Relaxed structures from a DFT study of an O vacancy holding one H in amorphous Ga-Zn oxide (Ga:Zn = 1:2)

They can include metastable forms and reference structures, such as a clean host or a free molecule. Learned potentials proposed many of the starting structures, and made any amorphous part.

A periodic cell (Ga24HO83Zn48, charge +1), relaxed in HSE06:
156
Lattice="12.5606 0 0 0 12.5606 0 0 0 12.5606" pbc="T T T"
O 3.062 3.47 0.017
O 4.528 5.941 0.11
Zn 7.938 7.334 0.235
Zn 3.907 9.989 0.302
Zn 5.239 0.264 0.439
O 2.04 10.759 0.418
Zn 1.336 4.388 0.671
Ga 5.988 4.903 0.669
O 11.955 3.83 0.81
O 9.545 8.107 0.901
Ga 8.045 11.678 0.982
O 0.135 0.328 1.134
O 3.594 1.074 1.147
Zn 2.917 6.629 1.185
Zn 0.927 9.424 1.275
Zn 0.051 2.13 1.402
Ga 11.247 11.758 1.358
O 6.786 0.352 1.504
O 6.877 6.245 1.634
O 3.794 8.251 1.599
O 11.567 9.957 1.624
Ga 3.654 2.834 1.697
Zn 2.412 12.189 1.742
O 5.564 3.504 1.776
O 7.28 10.211 1.77
O 9.569 12.23 1.836
Zn 5.687 7.858 1.898
Zn 11.007 4.863 2.043
O 4.202 10.889 2.08
O 1.591 2.98 2.199
O 1.767 5.826 2.504
Zn 10.278 7.593 2.508
Ga 5.829 10.643 2.829
O 9.396 4.612 3.107
O 1.174 8.957 3.089
Zn 3.111 9.374 3.059
O 11.564 6.365 3.197
Zn 7.874 5.894 3.289
Zn 8.049 9.25 3.262
Zn 6.816 0.891 3.369
O 3.717 3.768 3.379
Ga 2.004 4.292 3.463
Zn 11.978 9.849 3.547
O 6.014 8.88 3.563
O 11.69 11.836 3.639
Ga 5.535 3.735 3.655
Zn 0.837 7.133 3.69
O 2.247 12.267 3.655
O 8.793 7.563 3.785
Zn 9.688 12.102 3.855
Zn 9.372 2.97 4.122
O 8.634 1.249 4.158
O 5.906 11.815 4.246
O 5.738 2.106 4.355
O 6.546 5.048 4.448
O 8.648 10.61 4.488
Zn 3.869 11.771 4.645
Ga 0.702 12.149 4.579
Zn 10.494 5.583 4.71
O 3.543 9.815 4.852
O 1.106 4.151 4.973
O 11.226 8.977 5.025
Zn 12.459 2.728 5.152
O 10.852 3.687 5.213
Zn 5.102 8.788 5.352
O 1.469 7.266 5.54
Zn 9.412 8.411 5.529
O 0.579 1.09 5.649
O 4.634 6.931 5.592
Zn 7.189 11.116 5.661
O 0.901 10.709 5.787
Ga 6.007 5.872 6.04
Zn 2.134 9.246 6.082
Zn 8.584 1.28 6.194
Zn 5.17 1.735 6.169
Zn 0.944 5.553 6.187
O 9.958 6.596 6.216
H 10.198 1.478 6.256
Ga 11.888 9.996 6.388
O 4.017 12.524 6.461
Zn 3.132 6.907 6.735
O 5.819 10.07 6.747
O 11.006 11.537 6.838
Zn 2.329 1.14 6.888
O 3.576 2.562 6.928
O 6.94 1.976 6.994
O 7.152 6.97 7.013
O 8.721 4.237 7.098
O 8.801 9.367 7.086
O 8.108 12.155 7.11
Zn 11.773 0.728 7.243
O 5.538 4.516 7.234
Zn 10.628 3.776 7.252
O 12.218 5.262 7.595
Ga 8.68 6.039 7.615
Zn 11.339 7.071 7.585
O 3.058 8.595 7.644
Ga 9.421 11.003 7.597
O 2.495 5.253 7.713
Ga 4.771 11.327 7.676
O 11.917 8.879 7.849
Zn 7.099 8.974 7.848
Ga 7.124 3.635 7.9
Ga 3.87 3.991 7.99
O 0.981 0.776 8.215
O 11.166 2.294 8.357
Zn 7.385 0.822 8.725
O 9.937 6.576 8.835
Ga 0.997 5.265 8.921
O 5.998 12.048 8.929
O 7.425 5.307 9.078
O 3.543 11.347 9.128
Zn 6.272 6.795 9.316
O 10.079 10.778 9.317
Zn 1.713 11.939 9.316
Zn 2.969 7.95 9.399
O 7.196 2.712 9.506
Ga 11.556 9.645 9.487
Zn 0.58 2.093 9.626
O 1.191 6.951 9.661
O 6.639 8.666 9.65
O 4.014 3.7 9.784
O 9.033 0.661 9.942
Ga 10.174 2.067 9.928
O 4.449 6.63 9.99
O 0.526 10.539 9.974
O 0.772 3.947 10.125
Ga 4.793 12.064 10.307
Zn 5.595 2.833 10.571
O 9.711 3.715 10.577
Ga 10.103 6.796 10.618
Ga 8.06 4.503 10.653
O 10.731 8.541 10.696
Ga 9.565 11.702 10.821
O 1.651 0.714 10.853
O 11.649 1.865 11.051
O 4.799 1.141 11.178
Zn 3.444 4.929 11.163
Zn 6.72 9.817 11.216
Zn 11.581 3.972 11.324
O 3.336 8.732 11.264
Zn 1.621 9.761 11.3
O 11.541 5.944 11.423
O 8.586 6.178 11.421
Ga 0.558 6.861 11.396
Ga 4.719 7.511 11.592
Zn 12.546 0.181 11.653
Zn 2.972 1.711 11.732
O 6.624 4.101 11.744
O 5.203 11.087 11.813
O 8.146 11.079 11.793
O 11.012 11.531 11.97
O 1.906 5.901 12.19
O 0.416 8.452 12.259
O 6.18 8.274 12.426
Zn 10.938 9.075 12.521
